Relaxed structures from a DFT study of Co at the coincidence interface of Mo(110) with Ta-terminated WC-type TaN(0001)

They can include metastable forms and reference structures, such as a clean host or a free molecule. Learned potentials proposed many of the starting structures, and made any amorphous part.

A periodic cell (CoMo89N42Ta56, net moment 2.1 μB), relaxed in r2SCAN with the first 43 atoms held:
188
Lattice="0 7.7175 0 -13.6428 0 0 -0.8689 -1.413 24.5561" pbc="T T T"
Mo -1.758 2.197 0.004
N -2.921 0.584 20.647
N -0.978 2.755 20.648
N -3.889 3.339 20.65
N -1.952 5.534 20.647
N -7.773 -1.166 20.66
N -10.701 -0.664 20.681
N -13.643 -0.034 20.654
N -5.828 1.098 20.654
N -8.746 1.564 20.668
N -11.68 2.104 20.679
N -6.8 3.826 20.656
N -9.723 4.302 20.677
N -12.662 4.89 20.669
N -4.857 6.083 20.653
Ta -3.247 -0.994 22.13
Ta -6.16 -0.54 22.134
Ta -9.056 -0.163 22.14
Ta -11.999 0.39 22.127
Ta -1.297 1.133 22.113
Ta -4.219 1.757 22.135
Ta -7.124 2.152 22.134
Ta -10.029 2.562 22.143
Ta -12.984 3.204 22.12
Ta -2.275 3.939 22.121
Ta -5.192 4.478 22.135
Ta -8.088 4.849 22.136
Ta -11.01 5.319 22.138
Ta -13.963 6.031 22.116
Mo -5.319 0.777 24.472
Mo -13.533 0.854 24.507
Mo -8.064 0.914 24.455
Mo -10.793 0.975 24.521
Mo -3.522 3.332 24.538
Mo -14.448 3.413 24.513
Mo -6.231 3.389 24.458
Mo -11.696 3.512 24.545
Mo -8.98 3.528 24.464
Mo -4.416 5.9 24.501
Mo -12.614 6.034 24.532
Mo -7.147 6.01 24.453
Mo -1.721 5.962 24.546
Mo -9.89 6.125 24.488
Mo -5.385 0.98 2.141
Mo -6.291 3.564 2.137
Mo -7.196 6.147 2.14
Mo -13.56 0.983 2.221
Mo -10.835 1.014 2.186
Mo -8.102 1.009 2.151
Mo -2.657 0.965 2.182
Mo -3.57 3.54 2.172
Mo -0.825 3.544 2.206
Mo -11.747 3.579 2.205
Mo -9.008 3.586 2.163
Mo -12.654 6.14 2.22
Mo -4.479 6.118 2.156
Mo -1.739 6.11 2.192
Mo -9.919 6.16 2.174
Mo -12.647 2.277 4.418
Mo -9.917 2.286 4.409
Mo -7.2 2.282 4.389
Mo -4.48 2.268 4.389
Mo -1.748 2.269 4.412
Mo -13.563 4.848 4.416
Mo -5.389 4.847 4.389
Mo -2.659 4.837 4.404
Mo -10.823 4.855 4.416
Mo -8.106 4.858 4.398
Mo -11.733 7.422 4.418
Mo -9.011 7.434 4.402
Mo -6.298 7.425 4.389
Mo -3.569 7.408 4.395
Mo -0.838 7.419 4.413
Mo -13.554 0.987 6.633
Mo -5.388 0.98 6.639
Mo -2.66 0.986 6.627
Mo -11.733 3.568 6.648
Mo -6.296 3.555 6.646
Mo -3.571 3.556 6.627
Mo -0.824 3.56 6.638
Mo -12.645 6.138 6.637
Mo -4.479 6.123 6.633
Mo -1.736 6.127 6.64
Mo -10.829 0.998 6.657
Mo -8.117 0.995 6.663
Mo -9.011 3.565 6.654
Mo -9.919 6.142 6.655
Mo -7.203 6.134 6.651
Mo -3.561 -0.33 8.849
Mo -0.826 -0.299 8.822
Mo -1.735 2.259 8.824
Mo -2.641 4.819 8.842
Mo -11.738 -0.274 8.877
Mo -9.011 -0.276 8.909
Mo -6.294 -0.315 8.886
Mo -4.476 2.245 8.857
Mo -12.652 2.296 8.878
Mo -9.94 2.319 8.915
Mo -7.201 2.269 8.9
Mo -13.533 4.841 8.87
Mo -5.388 4.823 8.869
Mo -10.819 4.884 8.867
Mo -8.107 4.852 8.905
Mo -2.661 0.924 11.031
Mo -3.57 3.463 11.032
Mo -5.364 0.878 11.099
Mo -13.554 1.024 11.064
Mo -8.111 0.995 11.133
Mo -10.847 1.122 11.104
Mo -6.269 3.477 11.12
Mo -0.832 3.548 11.094
Mo -9.03 3.622 11.128
Co -11.725 3.677 11.076
Mo -4.463 6.015 11.062
Mo -7.185 6.093 11.132
Mo -1.741 6.107 11.067
Mo -12.644 6.18 11.061
Mo -9.948 6.203 11.114
Ta -10.041 2.584 13.438
Ta -12.953 3.176 13.422
Ta -11.02 5.31 13.439
Ta -6.172 -0.504 13.455
Ta -9.069 -0.142 13.451
Ta -11.995 0.37 13.459
Ta -1.295 1.107 13.474
Ta -4.225 1.769 13.454
Ta -7.14 2.186 13.455
Ta -2.274 3.918 13.468
Ta -5.199 4.506 13.453
Ta -8.101 4.878 13.451
Ta -13.966 5.994 13.479
Ta -3.255 6.714 13.463
N -10.7 -0.663 14.912
N -13.641 -0.05 14.928
N -2.925 0.584 14.938
N -5.834 1.112 14.937
N -8.754 1.578 14.926
N -11.683 2.094 14.903
N -0.969 2.745 14.928
N -3.893 3.343 14.94
N -6.804 3.84 14.935
N -9.723 4.315 14.917
N -12.661 4.876 14.909
N -1.955 5.525 14.942
N -4.862 6.092 14.939
N -7.778 6.566 14.933
Ta -9.086 -0.065 16.348
Ta -12.01 0.48 16.346
Ta -10.061 2.682 16.344
Ta -12.983 3.25 16.338
Ta -8.112 4.912 16.349
Ta -11.035 5.434 16.342
Ta -6.165 -0.566 16.352
Ta -1.292 1.084 16.35
Ta -4.218 1.658 16.351
Ta -7.139 2.174 16.351
Ta -2.267 3.852 16.352
Ta -5.191 4.407 16.351
Ta -13.959 6.025 16.35
Ta -3.244 6.618 16.353
N -10.709 -0.623 17.794
N -13.633 -0.039 17.792
N -2.915 0.55 17.793
N -5.836 1.085 17.795
N -8.76 1.594 17.795
N -11.684 2.14 17.791
N -0.963 2.734 17.791
N -3.89 3.307 17.794
N -6.81 3.827 17.796
N -9.734 4.341 17.794
N -12.658 4.906 17.79
N -1.94 5.503 17.793
N -4.863 6.058 17.795
N -7.784 6.568 17.796
Ta -3.242 -1.1 19.236
Ta -6.162 -0.572 19.238
Ta -9.085 -0.07 19.242
Ta -12.008 0.483 19.239
Ta -1.292 1.086 19.232
Ta -4.216 1.655 19.237
Ta -7.136 2.167 19.239
Ta -10.06 2.679 19.242
Ta -12.983 3.255 19.235
Ta -2.267 3.855 19.233
Ta -5.189 4.403 19.238
Ta -8.11 4.905 19.24
Ta -11.035 5.435 19.241
Ta -13.959 6.03 19.235

A periodic cell (CoMo89N42Ta56, net moment 2.1 μB), relaxed in r2SCAN with the first 43 atoms held:
188
Lattice="0 7.7175 0 -13.6428 0 0 -0.8689 -1.413 24.5561" pbc="T T T"
Mo -1.758 2.197 0.004
N -2.921 0.584 20.647
N -0.978 2.755 20.648
N -3.889 3.339 20.65
N -1.952 5.534 20.647
N -7.773 -1.166 20.66
N -10.701 -0.664 20.681
N -13.643 -0.034 20.654
N -5.828 1.098 20.654
N -8.746 1.564 20.668
N -11.68 2.104 20.679
N -6.8 3.826 20.656
N -9.723 4.302 20.677
N -12.662 4.89 20.669
N -4.857 6.083 20.653
Ta -3.247 -0.994 22.13
Ta -6.16 -0.54 22.134
Ta -9.056 -0.163 22.14
Ta -11.999 0.39 22.127
Ta -1.297 1.133 22.113
Ta -4.219 1.757 22.135
Ta -7.124 2.152 22.134
Ta -10.029 2.562 22.143
Ta -12.984 3.204 22.12
Ta -2.275 3.939 22.121
Ta -5.192 4.478 22.135
Ta -8.088 4.849 22.136
Ta -11.01 5.319 22.138
Ta -13.963 6.031 22.116
Mo -5.319 0.777 24.472
Mo -13.533 0.854 24.507
Mo -8.064 0.914 24.455
Mo -10.793 0.975 24.521
Mo -3.522 3.332 24.538
Mo -14.448 3.413 24.513
Mo -6.231 3.389 24.458
Mo -11.696 3.512 24.545
Mo -8.98 3.528 24.464
Mo -4.416 5.9 24.501
Mo -12.614 6.034 24.532
Mo -7.147 6.01 24.453
Mo -1.721 5.962 24.546
Mo -9.89 6.125 24.488
Mo -5.38 0.962 2.145
Mo -6.286 3.546 2.138
Mo -7.191 6.128 2.142
Mo -2.655 0.944 2.182
Mo -13.56 0.962 2.221
Mo -10.831 0.992 2.186
Mo -8.096 0.991 2.15
Mo -3.569 3.52 2.172
Mo -0.826 3.524 2.207
Mo -11.745 3.559 2.204
Mo -9.004 3.565 2.163
Mo -12.655 6.12 2.219
Mo -9.915 6.139 2.174
Mo -4.476 6.099 2.157
Mo -1.74 6.09 2.194
Mo -12.642 2.238 4.414
Mo -9.911 2.248 4.408
Mo -7.192 2.242 4.393
Mo -4.474 2.229 4.394
Mo -1.746 2.232 4.412
Mo -13.561 4.81 4.417
Mo -10.819 4.817 4.412
Mo -8.096 4.819 4.398
Mo -5.381 4.806 4.394
Mo -2.656 4.8 4.407
Mo -11.729 7.386 4.414
Mo -9.003 7.394 4.403
Mo -6.288 7.385 4.391
Mo -3.565 7.371 4.4
Mo -0.834 7.381 4.417
Mo -13.554 0.932 6.629
Mo -10.817 0.939 6.646
Mo -2.648 0.921 6.642
Mo -11.733 3.513 6.647
Mo -3.56 3.492 6.635
Mo -0.828 3.501 6.632
Mo -12.643 6.077 6.642
Mo -9.908 6.088 6.65
Mo -4.467 6.068 6.645
Mo -1.742 6.07 6.636
Mo -8.092 0.937 6.653
Mo -5.367 0.919 6.658
Mo -9.001 3.514 6.652
Mo -6.279 3.499 6.655
Mo -7.187 6.078 6.653
Mo -12.649 2.213 8.837
Mo -1.722 2.17 8.847
Mo -8.991 -0.351 8.896
Mo -6.269 -0.384 8.898
Mo -3.526 -0.432 8.884
Mo -0.818 -0.395 8.861
Mo -11.732 -0.345 8.859
Mo -9.898 2.228 8.883
Mo -7.179 2.203 8.903
Mo -4.453 2.162 8.883
Mo -5.365 4.749 8.888
Mo -2.646 4.73 8.851
Mo -13.583 4.787 8.853
Mo -10.815 4.801 8.872
Mo -8.084 4.787 8.902
Mo -11.723 3.544 11.041
Mo -5.324 0.81 11.115
Mo -2.626 0.756 11.054
Mo -13.567 0.86 11.091
Mo -10.82 1.016 11.068
Mo -8.077 0.951 11.134
Mo -6.245 3.424 11.13
Mo -3.52 3.36 11.063
Mo -0.822 3.432 11.073
Mo -9 3.569 11.125
Mo -4.418 5.919 11.085
Co -1.743 5.926 11.07
Mo -7.16 6.048 11.136
Mo -12.639 6.058 11.06
Mo -9.908 6.168 11.1
Ta -9.073 -0.132 13.449
Ta -10.047 2.592 13.445
Ta -11.029 5.351 13.448
Ta -14.008 6.097 13.423
Ta -3.269 6.775 13.433
Ta -6.17 -0.518 13.458
Ta -12.021 0.418 13.465
Ta -1.318 1.199 13.483
Ta -4.243 1.789 13.458
Ta -7.139 2.178 13.457
Ta -13.003 3.254 13.464
Ta -2.296 3.985 13.459
Ta -5.209 4.501 13.451
Ta -8.102 4.879 13.453
N -10.716 -0.638 14.908
N -13.659 0.002 14.924
N -2.936 0.614 14.938
N -5.84 1.121 14.938
N -8.761 1.587 14.923
N -11.695 2.133 14.907
N -0.989 2.794 14.947
N -3.901 3.367 14.939
N -6.812 3.846 14.935
N -9.739 4.328 14.912
N -12.682 4.929 14.908
N -1.967 5.567 14.933
N -4.869 6.107 14.932
N -7.784 6.573 14.929
Ta -9.095 -0.053 16.347
Ta -12.019 0.506 16.346
Ta -10.07 2.698 16.345
Ta -12.994 3.282 16.346
Ta -8.121 4.922 16.349
Ta -11.045 5.457 16.343
Ta -13.97 6.056 16.337
Ta -3.251 6.64 16.344
Ta -6.172 -0.555 16.351
Ta -1.303 1.111 16.354
Ta -4.226 1.675 16.352
Ta -7.146 2.183 16.351
Ta -2.277 3.881 16.35
Ta -5.199 4.422 16.35
N -10.715 -0.608 17.793
N -13.64 -0.021 17.79
N -2.922 0.564 17.792
N -5.842 1.094 17.795
N -8.766 1.603 17.795
N -11.69 2.156 17.793
N -0.971 2.754 17.793
N -3.895 3.32 17.793
N -6.816 3.835 17.795
N -9.741 4.352 17.794
N -12.666 4.927 17.79
N -1.946 5.522 17.789
N -4.867 6.069 17.793
N -7.79 6.576 17.794
Ta -3.245 -1.093 19.233
Ta -6.165 -0.567 19.238
Ta -9.088 -0.065 19.241
Ta -12.012 0.492 19.239
Ta -1.295 1.095 19.232
Ta -4.219 1.662 19.237
Ta -7.139 2.172 19.239
Ta -10.063 2.685 19.243
Ta -12.987 3.265 19.236
Ta -2.271 3.864 19.233
Ta -5.192 4.409 19.237
Ta -8.113 4.91 19.24
Ta -11.038 5.443 19.241
Ta -13.963 6.039 19.232

A periodic cell (CoMo89N42Ta56, net moment 2.2 μB), relaxed in r2SCAN with the first 43 atoms held:
188
Lattice="0 7.7175 0 -13.6428 0 0 -0.8689 -1.413 24.5561" pbc="T T T"
Mo -1.758 2.197 0.004
N -2.921 0.584 20.647
N -0.978 2.755 20.648
N -3.889 3.339 20.65
N -1.952 5.534 20.647
N -7.773 -1.166 20.66
N -10.701 -0.664 20.681
N -13.643 -0.034 20.654
N -5.828 1.098 20.654
N -8.746 1.564 20.668
N -11.68 2.104 20.679
N -6.8 3.826 20.656
N -9.723 4.302 20.677
N -12.662 4.89 20.669
N -4.857 6.083 20.653
Ta -3.247 -0.994 22.13
Ta -6.16 -0.54 22.134
Ta -9.056 -0.163 22.14
Ta -11.999 0.39 22.127
Ta -1.297 1.133 22.113
Ta -4.219 1.757 22.135
Ta -7.124 2.152 22.134
Ta -10.029 2.562 22.143
Ta -12.984 3.204 22.12
Ta -2.275 3.939 22.121
Ta -5.192 4.478 22.135
Ta -8.088 4.849 22.136
Ta -11.01 5.319 22.138
Ta -13.963 6.031 22.116
Mo -5.319 0.777 24.472
Mo -13.533 0.854 24.507
Mo -8.064 0.914 24.455
Mo -10.793 0.975 24.521
Mo -3.522 3.332 24.538
Mo -14.448 3.413 24.513
Mo -6.231 3.389 24.458
Mo -11.696 3.512 24.545
Mo -8.98 3.528 24.464
Mo -4.416 5.9 24.501
Mo -12.614 6.034 24.532
Mo -7.147 6.01 24.453
Mo -1.721 5.962 24.546
Mo -9.89 6.125 24.488
Mo -5.39 1.003 2.14
Mo -6.296 3.585 2.136
Mo -7.201 6.169 2.139
Mo -13.565 1.008 2.221
Mo -10.84 1.037 2.189
Mo -8.108 1.03 2.15
Mo -2.661 0.986 2.182
Mo -11.752 3.603 2.207
Mo -9.014 3.608 2.165
Mo -3.574 3.561 2.17
Mo -0.83 3.568 2.207
Mo -4.484 6.139 2.154
Mo -1.743 6.134 2.193
Mo -12.66 6.165 2.221
Mo -9.926 6.181 2.176
Mo -0.846 -0.253 4.416
Mo -11.744 -0.248 4.42
Mo -9.025 -0.243 4.404
Mo -12.659 2.323 4.418
Mo -9.929 2.329 4.412
Mo -7.214 2.322 4.391
Mo -4.491 2.308 4.387
Mo -1.758 2.316 4.414
Mo -13.575 4.895 4.419
Mo -10.835 4.9 4.419
Mo -8.12 4.899 4.398
Mo -5.4 4.886 4.386
Mo -2.67 4.883 4.404
Mo -6.308 7.462 4.388
Mo -3.581 7.453 4.393
Mo -5.404 1.046 6.633
Mo -13.576 1.059 6.645
Mo -2.675 1.05 6.622
Mo -6.31 3.618 6.641
Mo -3.584 3.625 6.628
Mo -0.842 3.628 6.637
Mo -12.663 6.208 6.642
Mo -7.217 6.195 6.649
Mo -4.49 6.189 6.633
Mo -1.756 6.199 6.633
Mo -10.854 1.069 6.667
Mo -8.127 1.054 6.654
Mo -11.756 3.637 6.656
Mo -9.031 3.631 6.659
Mo -9.94 6.208 6.664
Mo -3.577 -0.237 8.835
Mo -0.858 -0.194 8.834
Mo -1.763 2.367 8.842
Mo -2.644 4.904 8.847
Mo -11.766 -0.176 8.892
Mo -9.033 -0.205 8.909
Mo -6.316 -0.24 8.874
Mo -7.219 2.343 8.893
Mo -4.492 2.326 8.851
Mo -12.696 2.414 8.892
Mo -9.943 2.379 8.906
Mo -8.126 4.925 8.905
Mo -5.403 4.902 8.858
Mo -13.585 4.966 8.861
Mo -10.85 4.96 8.896
Mo -3.599 3.595 11.021
Mo -4.49 6.132 11.033
Mo -5.388 0.965 11.072
Mo -8.117 1.061 11.135
Mo -2.67 1.078 11.069
Mo -13.607 1.21 11.067
Mo -10.88 1.2 11.119
Mo -6.289 3.55 11.11
Mo -9.031 3.683 11.136
Co -0.871 3.717 11.06
Mo -11.79 3.803 11.084
Mo -7.198 6.157 11.126
Mo -1.781 6.228 11.08
Mo -12.699 6.341 11.064
Mo -9.954 6.309 11.134
Ta -12.951 3.095 13.428
Ta -2.232 3.811 13.424
Ta -10.986 5.295 13.448
Ta -6.149 -0.497 13.455
Ta -9.05 -0.12 13.457
Ta -11.962 0.315 13.45
Ta -1.275 0.971 13.485
Ta -4.204 1.722 13.459
Ta -7.119 2.21 13.457
Ta -10.02 2.58 13.452
Ta -5.173 4.488 13.454
Ta -8.085 4.904 13.457
Ta -13.939 5.882 13.465
Ta -3.226 6.633 13.472
N -10.681 -0.679 14.92
N -13.614 -0.119 14.917
N -2.916 0.536 14.942
N -5.819 1.099 14.939
N -8.734 1.575 14.935
N -11.663 2.067 14.903
N -0.956 2.667 14.917
N -3.876 3.312 14.931
N -6.788 3.835 14.936
N -9.706 4.302 14.929
N -12.631 4.824 14.906
N -1.939 5.466 14.924
N -4.852 6.068 14.941
N -7.76 6.564 14.938
Ta -11.997 0.452 16.344
Ta -1.28 1.043 16.349
Ta -10.048 2.666 16.349
Ta -12.973 3.215 16.337
Ta -2.254 3.816 16.338
Ta -11.022 5.413 16.347
Ta -13.946 5.984 16.345
Ta -6.152 -0.58 16.353
Ta -9.072 -0.075 16.353
Ta -4.205 1.634 16.351
Ta -7.125 2.163 16.353
Ta -5.177 4.388 16.351
Ta -8.098 4.902 16.353
Ta -3.231 6.586 16.352
N -10.7 -0.637 17.795
N -13.623 -0.063 17.789
N -2.907 0.529 17.792
N -5.828 1.074 17.796
N -8.75 1.584 17.798
N -11.675 2.122 17.791
N -0.957 2.71 17.786
N -3.879 3.29 17.79
N -6.801 3.818 17.797
N -9.725 4.329 17.797
N -12.649 4.885 17.788
N -1.932 5.477 17.788
N -4.854 6.043 17.795
N -7.775 6.559 17.798
Ta -6.157 -0.578 19.239
Ta -9.081 -0.076 19.244
Ta -12.004 0.474 19.239
Ta -1.287 1.075 19.231
Ta -4.211 1.647 19.236
Ta -7.131 2.162 19.24
Ta -10.056 2.672 19.244
Ta -12.979 3.245 19.235
Ta -2.262 3.844 19.231
Ta -5.184 4.396 19.237
Ta -8.106 4.9 19.241
Ta -11.03 5.427 19.243
Ta -13.955 6.018 19.233
Ta -3.237 6.607 19.235

A periodic cell (CoMo89N42Ta56, net moment 2.4 μB), relaxed in r2SCAN with the first 43 atoms held:
188
Lattice="0 7.7175 0 -13.6428 0 0 -0.8689 -1.413 24.5561" pbc="T T T"
Mo -1.758 2.197 0.004
N -2.921 0.584 20.647
N -0.978 2.755 20.648
N -3.889 3.339 20.65
N -1.952 5.534 20.647
N -7.773 -1.166 20.66
N -10.701 -0.664 20.681
N -13.643 -0.034 20.654
N -5.828 1.098 20.654
N -8.746 1.564 20.668
N -11.68 2.104 20.679
N -6.8 3.826 20.656
N -9.723 4.302 20.677
N -12.662 4.89 20.669
N -4.857 6.083 20.653
Ta -3.247 -0.994 22.13
Ta -6.16 -0.54 22.134
Ta -9.056 -0.163 22.14
Ta -11.999 0.39 22.127
Ta -1.297 1.133 22.113
Ta -4.219 1.757 22.135
Ta -7.124 2.152 22.134
Ta -10.029 2.562 22.143
Ta -12.984 3.204 22.12
Ta -2.275 3.939 22.121
Ta -5.192 4.478 22.135
Ta -8.088 4.849 22.136
Ta -11.01 5.319 22.138
Ta -13.963 6.031 22.116
Mo -5.319 0.777 24.472
Mo -13.533 0.854 24.507
Mo -8.064 0.914 24.455
Mo -10.793 0.975 24.521
Mo -3.522 3.332 24.538
Mo -14.448 3.413 24.513
Mo -6.231 3.389 24.458
Mo -11.696 3.512 24.545
Mo -8.98 3.528 24.464
Mo -4.416 5.9 24.501
Mo -12.614 6.034 24.532
Mo -7.147 6.01 24.453
Mo -1.721 5.962 24.546
Mo -9.89 6.125 24.488
Mo -8.099 1.006 2.148
Mo -5.385 0.976 2.141
Mo -6.289 3.56 2.135
Mo -7.194 6.144 2.139
Mo -13.561 0.978 2.218
Mo -10.832 1.009 2.186
Mo -2.657 0.96 2.182
Mo -3.571 3.535 2.17
Mo -0.825 3.541 2.205
Mo -11.746 3.575 2.202
Mo -9.007 3.581 2.161
Mo -12.655 6.136 2.217
Mo -4.48 6.115 2.154
Mo -1.739 6.104 2.191
Mo -9.917 6.157 2.172
Mo -12.645 2.269 4.413
Mo -9.914 2.277 4.405
Mo -7.202 2.273 4.389
Mo -4.482 2.26 4.389
Mo -1.748 2.263 4.409
Mo -13.556 4.836 4.419
Mo -10.819 4.846 4.41
Mo -8.102 4.85 4.389
Mo -5.39 4.837 4.387
Mo -2.661 4.831 4.4
Mo -11.734 7.412 4.408
Mo -9.011 7.422 4.401
Mo -6.302 7.419 4.392
Mo -3.57 7.401 4.392
Mo -0.835 7.412 4.413
Mo -13.551 0.974 6.628
Mo -10.819 0.988 6.646
Mo -5.39 0.965 6.636
Mo -2.66 0.973 6.624
Mo -6.299 3.543 6.644
Mo -3.574 3.54 6.625
Mo -0.828 3.548 6.626
Mo -9.01 3.552 6.647
Mo -12.637 6.125 6.632
Mo -9.915 6.129 6.644
Mo -7.202 6.117 6.646
Mo -4.482 6.112 6.632
Mo -1.746 6.116 6.626
Mo -8.122 0.991 6.67
Mo -11.714 3.541 6.656
Mo -3.564 -0.344 8.846
Mo -0.822 -0.32 8.817
Mo -1.735 2.241 8.822
Mo -12.646 2.278 8.843
Mo -13.553 4.843 8.822
Mo -2.644 4.805 8.835
Mo -11.717 -0.265 8.855
Mo -9.011 -0.299 8.889
Mo -6.304 -0.34 8.887
Mo -7.198 2.247 8.895
Mo -4.478 2.227 8.854
Co -9.901 2.281 8.863
Mo -10.814 4.847 8.864
Mo -8.12 4.8 8.895
Mo -5.39 4.806 8.868
Mo -2.662 0.9 11.023
Mo -3.568 3.441 11.031
Mo -11.704 3.604 11.011
Mo -12.636 6.146 11.049
Mo -5.362 0.861 11.102
Mo -13.547 0.96 11.07
Mo -8.113 1 11.11
Mo -10.818 1.051 11.063
Mo -6.27 3.464 11.116
Mo -0.83 3.518 11.08
Mo -9.024 3.596 11.118
Mo -4.462 5.998 11.065
Mo -7.186 6.078 11.129
Mo -1.746 6.077 11.056
Mo -9.924 6.21 11.104
Ta -9.065 -0.132 13.448
Ta -10.031 2.588 13.443
Ta -11.014 5.326 13.444
Ta -6.175 -0.503 13.454
Ta -12 0.396 13.462
Ta -1.304 1.119 13.472
Ta -4.229 1.775 13.454
Ta -7.137 2.188 13.456
Ta -12.984 3.193 13.457
Ta -2.283 3.931 13.469
Ta -5.202 4.505 13.453
Ta -8.097 4.885 13.458
Ta -13.97 6.017 13.472
Ta -3.259 6.725 13.46
N -10.703 -0.654 14.907
N -13.646 -0.038 14.929
N -2.928 0.589 14.94
N -5.834 1.115 14.936
N -8.752 1.582 14.925
N -11.682 2.107 14.907
N -0.979 2.754 14.935
N -3.896 3.348 14.94
N -6.805 3.842 14.936
N -9.725 4.318 14.916
N -12.662 4.889 14.913
N -1.958 5.535 14.94
N -4.864 6.095 14.938
N -7.779 6.571 14.933
Ta -9.088 -0.061 16.348
Ta -12.011 0.486 16.347
Ta -10.062 2.686 16.346
Ta -12.985 3.258 16.346
Ta -11.037 5.441 16.344
Ta -6.166 -0.562 16.351
Ta -1.295 1.089 16.352
Ta -4.219 1.662 16.352
Ta -7.139 2.177 16.351
Ta -2.27 3.859 16.353
Ta -5.193 4.412 16.352
Ta -8.113 4.916 16.351
Ta -13.962 6.032 16.35
Ta -3.245 6.623 16.352
N -10.71 -0.619 17.794
N -13.634 -0.035 17.793
N -2.917 0.553 17.794
N -5.837 1.088 17.795
N -8.76 1.596 17.795
N -11.684 2.144 17.793
N -0.966 2.738 17.793
N -3.891 3.31 17.794
N -6.811 3.829 17.796
N -9.735 4.344 17.795
N -12.659 4.911 17.792
N -1.942 5.507 17.793
N -4.864 6.061 17.795
N -7.785 6.57 17.796
Ta -3.243 -1.098 19.236
Ta -6.163 -0.57 19.239
Ta -9.085 -0.069 19.242
Ta -12.009 0.485 19.24
Ta -1.293 1.088 19.233
Ta -4.216 1.657 19.237
Ta -7.136 2.168 19.239
Ta -10.06 2.68 19.243
Ta -12.984 3.257 19.237
Ta -2.268 3.857 19.234
Ta -5.19 4.405 19.238
Ta -8.111 4.907 19.241
Ta -11.035 5.437 19.242
Ta -13.96 6.032 19.235
